Relaxed structures: Cmcm Fe3Al2Si4(010) on R-3m Sb(0001)

4 cells of Fe3Al2Si4(010) on 9 of Sb(0001), with [100] along [10-10]; the film is strained by +3.6% and −2.2% in the plane and −0.8% along its normal. The learned potential PET-MAD placed the film on the substrate, for up to three pairs of terminations. DFT then relaxed up to 6 Å on each side of the interface, with the rest of the substrate held and the rest of the film rigid, and the same atoms of each slab alone.

The interface (32 Al, 48 Fe, 72 Sb and 64 Si atoms), relaxed in r2SCAN+rVV10:
216
Lattice="0 7.4992 0 -19.4834 -3.7496 0 0 0 40.32" pbc="T T F"
Sb -17.318 0.005 6.778
Sb -12.988 0.005 6.778
Sb -8.659 0.005 6.778
Sb -4.329 0.005 6.778
Sb 0.001 0.005 6.778
Sb -15.153 3.755 6.778
Sb -10.823 3.755 6.778
Sb -6.494 3.755 6.778
Sb -2.164 3.755 6.778
Sb -17.316 -2.495 8.28
Sb -12.986 -2.495 8.28
Sb -19.481 1.255 8.28
Sb -15.151 1.255 8.28
Sb -10.821 1.255 8.28
Sb -6.492 1.255 8.28
Sb -2.162 1.255 8.28
Sb -8.656 5.004 8.28
Sb -4.327 5.004 8.28
Sb -19.479 -1.246 10.599
Sb -15.149 -1.246 10.599
Sb -10.819 -1.246 10.599
Sb -6.49 -1.246 10.599
Sb -17.314 2.503 10.599
Sb -12.984 2.503 10.599
Sb -8.654 2.503 10.599
Sb -4.325 2.503 10.599
Sb -2.16 6.253 10.599
Sb -17.319 0 12.089
Sb -12.989 0 12.089
Sb -8.659 0 12.089
Sb -4.33 0 12.089
Sb 0 0 12.089
Sb -15.154 3.75 12.089
Sb -10.824 3.75 12.089
Sb -6.495 3.75 12.089
Sb -2.165 3.75 12.089
Sb -17.319 -2.5 14.351
Sb -12.989 -2.5 14.351
Sb -15.154 1.25 14.351
Sb -10.824 1.25 14.351
Sb -6.495 1.25 14.351
Sb -2.165 1.25 14.351
Sb -8.659 4.999 14.351
Sb -4.33 5 14.351
Sb 0 4.999 14.351
Sb -17.325 2.488 15.842
Sb -12.994 2.499 15.847
Sb -2.184 6.24 15.823
Sb -15.154 -1.352 15.947
Sb -19.438 -1.249 15.858
Sb -10.914 -1.222 15.883
Sb -8.65 2.507 15.864
Sb -4.332 2.476 15.909
Sb -6.481 6.238 15.887
Sb -15.219 3.683 17.927
Sb -12.93 0.12 18.041
Sb -3.897 -0.201 18.236
Sb -17.353 0.013 18.17
Sb -1.025 0.524 18.75
Sb -10.149 0.611 18.845
Sb -10.511 4.316 18.847
Sb -0.696 4.334 18.794
Sb -3.946 4.63 19.326
Sb -17.352 -2.576 19.359
Sb -13.233 -2.438 19.364
Sb -15.225 0.987 20.097
Sb -6.664 4.439 20.108
Sb -5.801 0.83 20.19
Sb -0.902 2.426 20.833
Sb -10.36 -1.26 20.911
Sb -10.554 2.44 20.908
Sb -0.712 6.209 20.864
Al -4.17 6.081 21.686
Al -16.798 -1.455 21.785
Al -13.986 -1.435 21.835
Al -4.252 2.494 21.776
Al -7.132 -1.195 21.882
Al -16.782 2.547 21.914
Al -7.171 2.472 21.898
Al -13.998 2.604 21.901
Fe -15.415 0.484 22.798
Fe -5.656 0.544 22.891
Fe -5.736 4.331 22.882
Fe -19.08 -1.346 22.979
Fe -11.749 -1.318 23.011
Fe -9.323 2.436 23.045
Fe -19.024 2.463 23.009
Fe -11.789 2.479 23.023
Fe -2.046 2.463 22.992
Fe -15.403 4.309 23.033
Fe -1.993 6.157 22.99
Fe -9.301 -1.252 23.082
Si -17.72 0.531 23.223
Si -3.353 0.544 23.243
Si -13.095 0.561 23.236
Si -3.396 4.321 23.302
Si -17.716 -3.165 23.351
Si -7.986 0.598 23.374
Si -13.088 4.346 23.375
Si -8.026 4.355 23.356
Si -0.769 4.309 23.846
Si -10.589 0.584 23.875
Si -0.835 0.562 23.863
Si -10.52 4.329 23.878
Si -15.405 2.388 24.229
Si -5.658 2.45 24.186
Si -5.658 6.191 24.207
Si -15.421 -1.294 24.266
Si -17.968 -1.299 24.991
Si -12.87 -1.289 25.009
Si -17.932 2.432 25
Si -12.891 2.438 25.012
Si -3.149 2.438 24.984
Si -8.198 2.458 25.032
Si -3.124 6.19 24.977
Si -8.181 -1.286 25.053
Fe -16.632 0.557 25.311
Fe -14.2 0.563 25.315
Fe -4.441 0.556 25.314
Fe -0.812 2.448 25.335
Fe -4.467 4.32 25.335
Fe -0.791 6.181 25.338
Fe -16.638 -3.174 25.373
Fe -10.539 -1.29 25.367
Fe -6.867 0.589 25.362
Fe -10.55 2.447 25.357
Fe -14.191 4.322 25.379
Fe -6.892 4.326 25.358
Al -18.928 -3.184 26.398
Al -18.933 0.569 26.398
Al -11.899 0.577 26.408
Al -9.193 0.583 26.413
Al -2.162 0.568 26.392
Al -11.905 4.324 26.407
Al -9.195 4.327 26.412
Al -2.167 4.317 26.394
Si -15.416 -1.313 26.605
Si -5.678 2.447 26.574
Si -15.42 2.458 26.591
Si -5.673 6.198 26.58
Si -10.543 -1.302 27.675
Si -10.543 2.448 27.675
Si -0.801 2.448 27.675
Si -0.801 6.197 27.675
Al -16.796 -3.158 27.857
Al -16.796 0.592 27.857
Al -14.039 0.553 27.856
Al -7.054 0.592 27.857
Al -4.297 0.553 27.856
Al -14.039 4.303 27.856
Al -7.054 4.341 27.857
Al -4.297 4.303 27.856
Fe -19.079 -3.172 28.921
Fe -15.419 -1.302 28.883
Fe -19.079 0.577 28.921
Fe -11.755 0.571 28.917
Fe -9.337 0.577 28.921
Fe -2.013 0.571 28.917
Fe -15.419 2.447 28.883
Fe -5.677 2.447 28.883
Fe -11.755 4.321 28.917
Fe -9.337 4.327 28.921
Fe -2.013 4.321 28.917
Fe -5.677 6.197 28.883
Si -17.753 -1.295 29.286
Si -13.081 -1.308 29.281
Si -8.011 -1.295 29.286
Si -13.081 2.441 29.281
Si -3.339 2.441 29.281
Si -17.753 2.455 29.286
Si -8.011 2.455 29.286
Si -3.339 6.191 29.281
Si -10.547 -1.301 30.041
Si -10.547 2.448 30.041
Si -0.805 2.449 30.041
Si -0.805 6.198 30.041
Si -15.418 0.573 30.161
Si -5.677 0.573 30.161
Si -15.418 4.322 30.161
Si -5.677 4.322 30.161
Si -17.959 -3.175 30.989
Si -17.959 0.574 30.989
Si -12.877 0.572 30.982
Si -8.217 0.574 30.989
Si -3.135 0.572 30.982
Si -12.877 4.322 30.982
Si -8.217 4.324 30.989
Si -3.135 4.322 30.982
Fe -16.608 -1.305 31.281
Fe -14.223 -1.299 31.275
Fe -6.866 -1.305 31.281
Fe -10.546 0.576 31.313
Fe -0.804 0.576 31.313
Fe -16.608 2.445 31.281
Fe -6.866 2.445 31.281
Fe -14.223 2.451 31.275
Fe -4.481 2.451 31.275
Fe -10.546 4.325 31.313
Fe -0.804 4.325 31.313
Fe -4.481 6.2 31.275
Al -18.852 -1.3 32.491
Al -11.975 -1.302 32.477
Al -9.11 -1.3 32.491
Si -15.412 0.573 32.473
Si -5.67 0.573 32.473
Al -18.852 2.449 32.491
Al -11.975 2.447 32.477
Al -9.11 2.449 32.491
Al -2.233 2.447 32.477
Si -15.412 4.323 32.473
Si -5.67 4.323 32.473
Al -2.233 6.197 32.477
Si -10.542 0.571 33.601
Si -0.8 0.571 33.601
Si -10.542 4.321 33.601
Si -0.8 4.321 33.601

The strained slab of Cmcm Fe3Al2Si4(010) alone (32 Al, 48 Fe and 64 Si atoms), relaxed in r2SCAN+rVV10:
144
Lattice="0 7.4992 0 -19.4834 -3.7496 0 0 0 25.6" pbc="T T F"
Al -16.735 -1.284 6.981
Al -14.097 -1.284 6.981
Al -6.994 -1.284 6.981
Al -16.735 2.466 6.981
Al -14.097 2.465 6.98
Al -6.994 2.466 6.981
Al -4.355 2.465 6.981
Al -4.355 6.215 6.981
Fe -15.416 0.591 7.949
Fe -5.675 0.591 7.949
Fe -15.416 4.34 7.949
Fe -5.675 4.34 7.949
Fe -19.062 -1.284 8.003
Fe -11.771 -1.284 8.003
Fe -9.32 -1.284 8.003
Fe -19.062 2.466 8.003
Fe -11.771 2.465 8.003
Fe -9.32 2.466 8.003
Fe -2.029 2.465 8.003
Fe -2.029 6.215 8.003
Si -17.764 -3.159 8.259
Si -17.764 0.591 8.259
Si -13.069 0.59 8.259
Si -8.023 0.591 8.259
Si -3.327 0.59 8.259
Si -13.069 4.34 8.259
Si -8.023 4.341 8.259
Si -3.327 4.34 8.259
Si -10.546 0.591 8.749
Si -0.804 0.591 8.749
Si -10.546 4.34 8.749
Si -0.804 4.34 8.749
Si -15.416 -1.284 9.303
Si -15.416 2.465 9.303
Si -5.674 2.465 9.303
Si -5.674 6.215 9.304
Si -17.964 -1.283 9.981
Si -12.869 -1.286 9.981
Si -8.222 -1.283 9.981
Si -17.964 2.466 9.981
Si -12.869 2.464 9.981
Si -8.222 2.466 9.981
Si -3.127 2.464 9.981
Si -3.127 6.214 9.981
Fe -16.65 -3.157 10.332
Fe -10.545 -1.284 10.322
Fe -16.65 0.593 10.332
Fe -14.183 0.588 10.332
Fe -6.909 0.593 10.332
Fe -4.441 0.588 10.332
Fe -10.545 2.465 10.322
Fe -0.803 2.465 10.322
Fe -14.183 4.337 10.332
Fe -6.909 4.343 10.332
Fe -4.441 4.337 10.332
Fe -0.803 6.215 10.322
Al -18.942 -3.159 11.396
Al -18.942 0.59 11.396
Al -11.891 0.591 11.396
Al -9.2 0.59 11.396
Al -2.149 0.591 11.396
Al -11.891 4.34 11.396
Al -9.2 4.34 11.396
Al -2.149 4.34 11.396
Si -15.418 -1.286 11.62
Si -15.418 2.464 11.62
Si -5.676 2.464 11.62
Si -5.677 6.214 11.62
Si -10.543 -1.285 12.672
Si -10.543 2.465 12.672
Si -0.801 2.465 12.672
Si -0.801 6.215 12.672
Al -16.796 -3.141 12.855
Al -16.796 0.609 12.855
Al -14.039 0.57 12.854
Al -7.054 0.609 12.855
Al -4.297 0.57 12.854
Al -14.039 4.32 12.854
Al -4.297 4.32 12.854
Al -7.054 4.358 12.855
Fe -19.079 -3.155 13.919
Fe -15.419 -1.285 13.881
Fe -19.079 0.594 13.919
Fe -11.755 0.588 13.915
Fe -9.337 0.594 13.919
Fe -2.013 0.588 13.915
Fe -15.419 2.465 13.881
Fe -5.677 2.465 13.881
Fe -11.755 4.338 13.915
Fe -9.337 4.344 13.919
Fe -2.013 4.338 13.915
Fe -5.677 6.214 13.881
Si -17.753 -1.278 14.284
Si -13.081 -1.291 14.279
Si -8.011 -1.278 14.284
Si -17.753 2.472 14.284
Si -13.081 2.458 14.279
Si -8.011 2.472 14.284
Si -3.339 2.458 14.279
Si -3.339 6.208 14.279
Si -10.547 -1.284 15.039
Si -10.547 2.466 15.039
Si -0.805 2.466 15.039
Si -0.805 6.215 15.039
Si -15.418 0.59 15.158
Si -5.677 0.59 15.158
Si -15.418 4.339 15.158
Si -5.677 4.339 15.158
Si -17.959 -3.158 15.987
Si -17.959 0.591 15.987
Si -12.877 0.589 15.98
Si -8.217 0.591 15.987
Si -3.135 0.589 15.98
Si -12.877 4.339 15.98
Si -8.217 4.341 15.987
Si -3.135 4.339 15.98
Fe -16.608 -1.288 16.279
Fe -14.223 -1.282 16.273
Fe -6.866 -1.288 16.279
Fe -10.546 0.593 16.311
Fe -0.804 0.593 16.311
Fe -16.608 2.462 16.279
Fe -14.223 2.468 16.273
Fe -6.866 2.462 16.279
Fe -4.481 2.468 16.273
Fe -10.546 4.342 16.311
Fe -0.804 4.342 16.311
Fe -4.481 6.217 16.273
Al -18.852 -1.283 17.488
Al -11.975 -1.285 17.475
Al -9.11 -1.283 17.488
Si -15.412 0.59 17.471
Si -5.67 0.59 17.471
Al -18.852 2.466 17.488
Al -11.975 2.464 17.475
Al -9.11 2.466 17.488
Al -2.233 2.464 17.475
Si -15.412 4.34 17.471
Si -5.67 4.34 17.471
Al -2.233 6.214 17.475
Si -10.542 0.588 18.599
Si -0.8 0.588 18.599
Si -10.542 4.338 18.599
Si -0.8 4.338 18.599

The interface (32 Al, 48 Fe, 72 Sb and 64 Si atoms), relaxed in r2SCAN+rVV10:
216
Lattice="0 7.4992 0 -19.4834 -3.7496 0 0 0 40.32" pbc="T T F"
Sb -17.318 0.005 7.286
Sb -12.988 0.005 7.286
Sb -8.659 0.005 7.286
Sb -4.329 0.005 7.286
Sb 0.001 0.005 7.286
Sb -15.153 3.755 7.286
Sb -10.823 3.755 7.286
Sb -6.494 3.755 7.286
Sb -2.164 3.755 7.286
Sb -17.316 -2.495 8.788
Sb -12.986 -2.495 8.788
Sb -19.481 1.255 8.788
Sb -15.151 1.255 8.788
Sb -10.821 1.255 8.788
Sb -6.492 1.255 8.788
Sb -2.162 1.255 8.788
Sb -8.656 5.004 8.788
Sb -4.327 5.004 8.788
Sb -19.479 -1.246 11.107
Sb -15.149 -1.246 11.107
Sb -10.819 -1.246 11.107
Sb -6.49 -1.246 11.107
Sb -17.314 2.503 11.107
Sb -12.984 2.503 11.107
Sb -8.654 2.503 11.107
Sb -4.325 2.503 11.107
Sb -2.16 6.253 11.107
Sb -17.319 0 12.597
Sb -12.989 0 12.597
Sb -8.659 0 12.597
Sb -4.33 0 12.597
Sb 0 0 12.597
Sb -15.154 3.75 12.597
Sb -10.824 3.75 12.597
Sb -6.495 3.75 12.597
Sb -2.165 3.75 12.597
Sb -17.319 -2.5 14.859
Sb -12.989 -2.5 14.859
Sb -15.154 1.25 14.859
Sb -10.824 1.25 14.859
Sb -6.495 1.25 14.859
Sb -2.165 1.25 14.859
Sb -8.659 4.999 14.859
Sb -4.33 5 14.859
Sb 0 4.999 14.859
Sb -10.813 -1.267 16.335
Sb -12.992 2.493 16.349
Sb -4.308 2.501 16.342
Sb -19.475 -1.264 16.37
Sb -15.221 -1.242 16.424
Sb -17.335 2.433 16.377
Sb -8.637 2.49 16.352
Sb -6.46 6.187 16.395
Sb -2.191 6.367 16.548
Sb -12.891 -0.032 18.38
Sb -4.452 0.028 18.437
Sb -10.844 3.746 18.421
Sb -6.481 3.814 18.41
Sb -17.494 0.222 18.618
Sb -2.154 3.875 18.624
Sb -0.056 0.004 18.675
Sb -8.425 0.149 19.697
Sb -15.144 3.841 19.711
Sb -15.109 0.925 19.921
Sb -2.263 1.297 19.874
Sb -8.664 4.75 19.969
Sb -4.399 5.085 19.999
Sb -11.034 1.388 20.061
Sb -12.605 -2.287 20.163
Sb -0.48 5.27 20.613
Sb -17.441 -2.036 20.688
Sb -6.138 1.827 20.845
Si -2.524 5.702 22.306
Si -11.215 -1.907 22.38
Al -8.246 -0.071 22.433
Si -12.207 1.826 22.4
Si -1.778 1.766 22.438
Al -15.256 3.654 22.424
Al -15.247 0.035 22.47
Al -18.076 0.087 22.492
Al -18.081 3.578 22.53
Al -8.245 3.798 22.494
Al -5.394 3.875 22.488
Al -5.439 -0.131 22.555
Fe -16.673 -1.868 23.483
Fe -6.873 1.891 23.545
Fe -12.966 -0.04 23.632
Fe -10.558 -0.016 23.625
Fe -16.645 1.846 23.625
Fe -12.955 3.719 23.619
Fe -10.55 3.709 23.631
Fe -6.854 5.614 23.625
Fe -3.223 0.001 23.671
Fe -0.804 -0.038 23.663
Fe -3.187 3.743 23.669
Fe -0.827 3.695 23.652
Si -14.349 -1.913 23.846
Si -18.974 -1.908 23.903
Si -9.173 1.845 23.865
Si -14.314 1.851 23.941
Si -4.558 1.88 23.905
Si -18.965 1.831 24.014
Si -9.186 5.613 23.959
Si -4.532 5.61 24.04
Si -1.967 5.609 24.623
Si -11.833 -1.903 24.651
Si -11.693 1.849 24.691
Si -2.056 1.847 24.758
Si -16.635 -0.039 24.911
Si -6.891 0.011 24.9
Si -16.63 3.749 24.887
Si -6.872 3.728 24.918
Si -14.099 -0.039 25.615
Si -9.424 -0.003 25.625
Si -14.094 3.74 25.613
Si -9.418 3.717 25.623
Si -19.161 -0.037 25.651
Si -4.361 0.003 25.663
Si -19.158 3.734 25.652
Si -4.347 3.718 25.661
Fe -17.859 -1.894 25.985
Fe -15.422 -1.9 25.971
Fe -11.758 -0.031 26.013
Fe -2.016 -0.035 26.039
Fe -17.849 1.849 26.023
Fe -15.396 1.855 25.999
Fe -8.107 1.857 25.993
Fe -5.665 1.868 26.003
Fe -11.758 3.735 26.013
Fe -2.01 3.744 26.03
Fe -8.113 5.612 26.003
Fe -5.658 5.606 26.029
Al -13.135 -1.897 27.083
Al -10.381 -1.895 27.069
Al -0.646 1.85 27.093
Al -13.135 1.852 27.067
Al -10.382 1.856 27.09
Al -3.386 1.857 27.107
Al -3.387 5.61 27.088
Al -0.639 5.602 27.092
Si -16.631 -0.015 27.263
Si -6.89 -0.017 27.261
Si -16.626 3.724 27.253
Si -6.889 3.73 27.267
Si -11.756 -0.02 28.332
Si -2.014 -0.02 28.332
Si -11.756 3.729 28.332
Si -2.014 3.729 28.332
Al -18.011 -1.895 28.52
Al -15.246 -1.894 28.518
Al -18.011 1.855 28.52
Al -15.246 1.856 28.518
Al -8.27 1.855 28.52
Al -5.505 1.856 28.518
Al -8.27 5.605 28.52
Al -5.505 5.605 28.518
Fe -12.975 -1.892 29.601
Fe -10.541 -1.897 29.604
Fe -16.63 -0.021 29.568
Fe -6.889 -0.021 29.568
Fe -12.975 1.858 29.601
Fe -10.541 1.853 29.604
Fe -3.233 1.858 29.601
Fe -0.799 1.853 29.604
Fe -16.63 3.729 29.568
Fe -6.889 3.729 29.568
Fe -3.233 5.607 29.601
Fe -0.799 5.602 29.604
Si -18.953 -0.021 29.963
Si -14.304 -0.017 29.957
Si -9.211 -0.021 29.963
Si -4.562 -0.017 29.957
Si -18.953 3.728 29.963
Si -14.304 3.732 29.957
Si -9.211 3.728 29.963
Si -4.562 3.732 29.957
Si -11.759 -0.02 30.661
Si -2.018 -0.02 30.661
Si -11.759 3.73 30.661
Si -2.018 3.73 30.661
Si -16.631 -1.896 30.848
Si -16.631 1.854 30.848
Si -6.89 1.854 30.848
Si -6.89 5.603 30.848
Si -19.171 -1.897 31.692
Si -14.09 -1.891 31.687
Si -19.171 1.852 31.692
Si -14.09 1.859 31.687
Si -9.429 1.852 31.692
Si -4.348 1.859 31.687
Si -9.429 5.602 31.692
Si -4.348 5.608 31.687
Fe -11.758 -1.893 31.997
Fe -17.83 -0.026 31.972
Fe -15.425 -0.014 31.966
Fe -8.089 -0.026 31.972
Fe -5.683 -0.014 31.966
Fe -11.758 1.856 31.997
Fe -2.016 1.856 31.997
Fe -17.83 3.724 31.972
Fe -15.425 3.736 31.966
Fe -8.089 3.724 31.972
Fe -5.683 3.736 31.966
Fe -2.016 5.606 31.997
Al -13.095 -0.016 32.992
Al -10.422 -0.021 32.995
Al -3.353 -0.016 32.992
Al -0.681 -0.02 32.995
Al -13.095 3.734 32.992
Al -10.422 3.729 32.995
Al -3.353 3.734 32.992
Al -0.681 3.729 32.995
Si -16.619 -1.895 33.165
Si -16.619 1.855 33.165
Si -6.878 1.855 33.165
Si -6.878 5.605 33.165

The strained slab of Cmcm Fe3Al2Si4(010) alone (32 Al, 48 Fe and 64 Si atoms), relaxed in r2SCAN+rVV10:
144
Lattice="0 7.4992 0 -19.4834 -3.7496 0 0 0 24" pbc="T T F"
Si -11.248 -1.885 6.569
Si -12.221 1.863 6.57
Si -1.571 1.863 6.559
Si -2.405 5.614 6.553
Al -17.957 -0.02 6.79
Al -15.274 -0.003 6.791
Al -8.193 -0.018 6.792
Al -5.508 -0.018 6.791
Al -17.957 3.746 6.79
Al -15.275 3.729 6.791
Al -8.193 3.747 6.792
Al -5.508 3.747 6.791
Fe -16.627 -1.886 7.779
Fe -12.96 -0.034 7.787
Fe -10.506 0.009 7.787
Fe -3.214 0.002 7.798
Fe -0.77 -0.026 7.797
Fe -16.59 1.863 7.778
Fe -6.856 1.864 7.78
Fe -10.506 3.72 7.787
Fe -3.214 3.729 7.798
Fe -12.96 3.761 7.787
Fe -0.771 3.751 7.798
Fe -6.861 5.614 7.776
Si -18.954 -1.887 8.111
Si -14.312 -1.886 8.091
Si -18.916 1.863 8.09
Si -14.269 1.863 8.119
Si -9.162 1.864 8.092
Si -4.543 1.865 8.092
Si -9.193 5.614 8.119
Si -4.518 5.614 8.112
Si -11.8 -1.886 8.86
Si -11.667 1.864 8.861
Si -2.049 1.864 8.867
Si -1.935 5.614 8.862
Si -16.609 -0.012 9.149
Si -16.609 3.739 9.149
Si -6.858 -0.01 9.151
Si -6.858 3.739 9.151
Si -19.152 -0.004 9.812
Si -14.059 -0.021 9.812
Si -9.408 -0.002 9.811
Si -4.315 -0.004 9.813
Si -19.153 3.731 9.812
Si -14.059 3.748 9.812
Si -9.408 3.731 9.812
Si -4.315 3.733 9.813
Fe -17.845 -1.886 10.182
Fe -15.391 -1.886 10.188
Fe -11.733 -0.012 10.199
Fe -1.992 -0.013 10.206
Fe -17.817 1.863 10.189
Fe -15.362 1.864 10.178
Fe -8.084 1.864 10.189
Fe -5.642 1.865 10.191
Fe -11.733 3.74 10.198
Fe -1.992 3.741 10.206
Fe -8.095 5.614 10.179
Fe -5.635 5.614 10.18
Al -13.113 -1.886 11.281
Al -10.359 -1.886 11.263
Al -13.108 1.864 11.262
Al -10.355 1.864 11.282
Al -3.37 1.864 11.281
Al -0.617 1.863 11.265
Al -3.367 5.614 11.264
Al -0.613 5.613 11.281
Si -16.608 -0.011 11.475
Si -6.863 -0.007 11.476
Si -16.608 3.739 11.475
Si -6.863 3.735 11.476
Si -11.733 -0.011 12.522
Si -1.991 -0.011 12.522
Si -11.733 3.738 12.522
Si -1.991 3.738 12.522
Al -17.988 -1.885 12.71
Al -15.223 -1.885 12.708
Al -17.988 1.864 12.71
Al -15.223 1.865 12.708
Al -8.246 1.864 12.71
Al -5.481 1.865 12.708
Al -8.246 5.614 12.71
Al -5.481 5.614 12.708
Fe -12.951 -1.883 13.792
Fe -10.518 -1.888 13.794
Fe -16.607 -0.011 13.758
Fe -6.865 -0.011 13.758
Fe -12.951 1.867 13.792
Fe -10.518 1.862 13.794
Fe -3.21 1.867 13.792
Fe -0.776 1.862 13.794
Fe -16.607 3.738 13.758
Fe -6.865 3.738 13.758
Fe -3.21 5.616 13.792
Fe -0.776 5.612 13.794
Si -14.28 -0.008 14.148
Si -4.538 -0.008 14.148
Si -14.28 3.742 14.148
Si -4.538 3.742 14.148
Si -18.929 -0.012 14.153
Si -9.188 -0.012 14.153
Si -18.929 3.738 14.153
Si -9.188 3.738 14.153
Si -11.736 -0.01 14.851
Si -1.994 -0.01 14.851
Si -11.736 3.739 14.851
Si -1.994 3.739 14.851
Si -16.608 -1.887 15.038
Si -16.608 1.863 15.038
Si -6.866 1.863 15.038
Si -6.866 5.613 15.038
Si -19.147 -1.888 15.882
Si -14.066 -1.881 15.877
Si -19.147 1.861 15.882
Si -14.066 1.868 15.877
Si -9.405 1.861 15.882
Si -4.324 1.868 15.877
Si -9.405 5.611 15.882
Si -4.324 5.618 15.877
Fe -11.734 -1.884 16.187
Fe -17.807 -0.017 16.162
Fe -15.402 -0.005 16.156
Fe -8.065 -0.017 16.162
Fe -5.66 -0.005 16.156
Fe -11.734 1.866 16.187
Fe -1.993 1.866 16.187
Fe -17.807 3.733 16.162
Fe -15.402 3.745 16.156
Fe -8.065 3.733 16.162
Fe -5.66 3.745 16.156
Fe -1.993 5.615 16.187
Al -13.071 -0.007 17.182
Al -10.399 -0.011 17.186
Al -3.33 -0.007 17.182
Al -0.657 -0.011 17.186
Al -13.071 3.743 17.182
Al -10.399 3.738 17.186
Al -3.33 3.743 17.182
Al -0.657 3.738 17.186
Si -16.596 -1.885 17.355
Si -16.596 1.864 17.355
Si -6.854 1.864 17.355
Si -6.854 5.614 17.355
